Relaxed point defects in Ca2OsO6 (P42/mnm)

Each is one defect in a periodic cell, named by the atoms that it adds and removes. Nearby atoms may have rearranged, and its site needn't be the most stable one. Unless it was free, the lattice is the bulk crystal's, which may come from another functional.

One interstitial He atom (Ca16HeO48Os8), relaxed in r2SCAN with the lattice free:
73
Lattice="9.836 0.0003 0 0.0003 9.8361 0 -14.7536 14.7537 9.7341" pbc="T T T"
Os 0.004 4.929 0.022
Os 4.922 4.922 0.022
Os -0.004 9.825 0.022
Os 4.915 9.832 0.022
O 1.16 1.343 0.449
O 8.676 3.576 0.449
O 6.108 6.266 0.415
O 3.729 8.488 0.415
O 5.844 3.776 1.132
O -0.914 6.065 1.145
O 0.915 8.689 1.145
O 3.993 10.979 1.132
O 1.074 4.54 1.495
O 3.904 5.36 1.513
O 5.933 9.395 1.513
O -1.074 10.214 1.495
Ca 2.277 6.903 1.645
Ca -2.276 7.852 1.645
Ca 2.639 2.921 1.655
Ca 7.197 11.833 1.655
He 0 12.295 2.458
Ca -0.462 5.1 3.257
Ca 0.462 9.654 3.257
Ca 4.444 10.021 3.267
Ca -4.443 14.569 3.267
O -2.903 6.363 3.399
O 2.903 8.391 3.399
O 2.08 11.221 3.419
O -2.079 13.37 3.419
O 1.317 6.454 3.78
O -1.316 8.3 3.78
O -3.606 11.383 3.766
O 3.607 13.208 3.766
O -3.806 8.568 4.497
O -1.117 11.134 4.464
O 1.118 13.456 4.464
O -6.029 16.022 4.497
Os -7.366 12.291 4.89
Os -2.469 12.299 4.89
Os -7.372 17.21 4.89
Os -2.463 17.216 4.89
O 1.119 8.561 5.286
O -6.007 11.139 5.33
O -3.828 13.451 5.33
O -1.118 16.029 5.286
O -8.518 11.371 5.996
O -1.318 13.219 5.996
O -3.604 16.294 6.006
O -6.231 18.132 6.006
O -2.874 11.248 6.37
O -6.962 13.342 6.37
O -7.811 16.186 6.38
O -2.024 18.24 6.38
Ca -0.464 10.013 6.515
Ca -9.371 14.577 6.515
Ca -5.379 14.927 6.532
Ca -4.456 19.499 6.532
Ca -12.122 12.756 8.114
Ca -2.635 16.749 8.132
Ca -7.2 17.677 8.132
Ca -7.549 21.67 8.114
O -3.87 14.34 8.277
O -10.862 15.188 8.266
O -8.809 19.237 8.266
O -5.965 20.086 8.277
O -8.915 13.61 8.641
O -10.756 20.816 8.641
O -5.842 15.894 8.651
O -3.993 18.532 8.651
O -13.598 21.042 9.317
O -6.073 23.22 9.317
O -8.653 16.096 9.361
O -11.018 18.33 9.361
